Relaxed structures: GaAs0.1875P0.5Sb0.3125/In0.5Al0.5As0.75P0.25 on GaAs0.8125Sb0.1875(001)

Each layer is strained to the substrate's lattice, and an alloy is one quasirandom cell.

Bulk GaAs0.1875P0.5Sb0.3125, strained in its (001) plane (3 As, 16 Ga, 8 P and 5 Sb atoms), relaxed in r2SCAN+rVV10:
32
Lattice="8.1133 0 0 0 8.1133 0 0 0 11.2569" pbc="T T T"
Ga 4.128 0.149 0.785
Ga 4.046 3.915 0.831
Ga 8.032 0.087 0.852
Ga 0.018 3.973 0.896
As 2.053 0.042 2.157
P 6.049 0.06 2.171
P 2.062 3.992 2.163
P 6.058 4.01 2.161
Ga 2.163 6.007 3.435
Ga 5.963 6.101 3.397
Ga 6.073 2.025 3.528
Ga 2.037 2.086 3.572
P 4.069 2.039 4.843
P 8.098 2.049 4.84
P 4.075 6.066 4.842
Sb 8.107 6.074 4.879
Ga 4.001 0.02 6.13
Ga 4.167 4.026 6.18
Ga 0.093 0.178 6.26
Ga 7.966 3.887 6.309
Sb 6.068 0.034 7.703
As 2.078 0.108 7.681
Sb 2.043 4.017 7.698
P 6.037 3.95 7.677
Ga 6.082 5.897 8.997
Ga 2.025 6.215 9.05
Ga 2.102 1.977 9.31
Ga 6.012 2.137 9.253
P 4.075 2.048 10.648
As 8.097 2.045 10.64
Sb 4.072 6.074 10.611
Sb 8.092 6.072 10.613

Bulk In0.5Al0.5As0.75P0.25, strained in its (001) plane (8 Al, 12 As, 8 In and 4 P atoms), relaxed in r2SCAN+rVV10:
32
Lattice="8.1133 0 0 0 8.1133 0 0 0 11.7942" pbc="T T T"
In 8.062 4.128 0.739
Al 4.1 4.093 0.777
In 8.025 8.035 0.776
In 4.13 8.075 0.814
As 2.123 4.175 2.199
As 5.981 4.06 2.323
As 2.012 8.008 2.315
P 6.09 8.107 2.427
Al 6.06 2.01 3.704
Al 2.062 6.055 3.749
Al 6.058 6.101 3.704
In 2.061 2.067 3.756
As 8.098 5.977 5.059
As 7.988 2.13 5.176
As 4.082 6.09 5.169
As 4.195 2.02 5.287
Al 4.14 4.098 6.618
Al 8.029 4.094 6.611
Al 4.137 8.07 6.635
In 8.043 8.074 6.616
As 2.023 4.071 7.887
P 6.088 4.182 8.009
As 2.133 8.102 8.003
P 5.982 7.996 8.115
In 2.066 2.062 9.539
In 6.048 2.06 9.452
Al 6.093 6.059 9.494
In 2.018 6.054 9.583
P 7.977 6.092 10.928
As 8.087 2.014 11.043
As 4.191 5.983 11.04
As 4.085 2.125 11.16

A superlattice of the two layers (12 Al, 23 As, 24 Ga, 12 In, 19 P and 6 Sb atoms), relaxed in r2SCAN:
96
Lattice="8.1133 0 0 0 8.1133 0 0 0 34.5877" pbc="T T T"
Ga 4.095 0.016 0.763
Ga 4.087 4.037 0.787
Ga 8.083 4.077 0.836
Ga 8.062 8.094 0.795
As 2.044 0.008 2.145
P 6.057 0.001 2.117
P 2.055 4.036 2.083
P 6.059 4.06 2.156
Ga 2.155 5.997 3.438
Ga 5.966 6.107 3.42
Ga 6.074 2.013 3.458
Ga 2.035 2.102 3.498
P 4.067 2.041 4.795
P 8.098 2.053 4.793
P 4.068 6.064 4.847
Sb 8.11 6.073 4.892
Ga 3.996 0.03 6.117
Ga 0.095 0.192 6.243
Ga 4.167 4.015 6.173
Ga 7.967 3.876 6.295
Sb 6.069 0.04 7.696
As 2.074 0.114 7.678
P 6.042 3.944 7.676
Sb 2.039 4.008 7.701
Ga 6.086 5.897 9.002
Ga 2.022 6.218 9.054
Ga 2.099 1.971 9.32
Ga 6.015 2.137 9.261
P 4.074 2.048 10.65
Sb 4.072 6.072 10.622
Sb 8.093 6.076 10.639
As 8.099 2.037 10.664
Ga 4.138 0.158 12.053
Ga 4.033 3.904 12.107
Ga 8.024 0.09 12.158
Ga 0.028 3.965 12.18
As 2.079 0.053 13.433
P 6.052 3.991 13.419
P 6.027 0.071 13.487
P 2.067 3.98 13.479
Ga 2.194 6.032 14.72
Ga 5.939 6.061 14.657
Ga 2.05 2.056 14.908
Ga 6.064 2.058 14.864
P 4.094 5.994 16.15
Sb 8.098 6.092 16.08
P 8.1 2.029 16.157
P 4.073 2.11 16.229
Al 4.085 4.067 17.591
In 4.104 8.093 17.656
In 8.052 0.103 17.799
In 8.087 3.959 17.778
As 2.183 4.135 19.144
As 5.924 4.041 19.227
P 6.037 0.023 19.338
As 2.062 8.051 19.278
Al 6.05 6.105 20.602
Al 6.016 2.015 20.652
Al 2.072 6.053 20.662
In 2.117 2.077 20.758
As 8.095 5.977 21.97
As 7.982 2.135 22.097
As 4.087 6.091 22.103
As 4.218 2.023 22.302
Al 8.026 4.098 23.546
Al 4.144 4.116 23.587
Al 4.141 8.054 23.605
In 8.044 8.074 23.55
As 2.018 4.08 24.846
P 6.096 4.188 24.97
As 2.129 8.098 24.967
P 5.991 7.992 25.078
In 6.048 2.063 26.422
In 2.072 2.067 26.507
Al 6.097 6.059 26.463
In 2.02 6.054 26.56
P 7.974 6.09 27.896
As 8.089 2.014 28.019
As 4.198 5.974 28.024
As 4.09 2.133 28.152
In 8.055 4.133 29.509
In 8.017 8.026 29.544
Al 4.106 4.097 29.588
In 4.136 8.071 29.596
As 2.099 4.196 30.988
As 6.007 4.069 31.139
As 2.003 7.983 31.078
P 6.098 8.097 31.223
Al 6.093 2.001 32.502
In 2.005 2.055 32.487
Al 6.072 6.107 32.542
Al 2.037 6.066 32.566
As 4.146 2.031 33.966
As 8.011 2.043 34.027
As 4.064 6.08 33.969
As 8.101 6.067 33.956
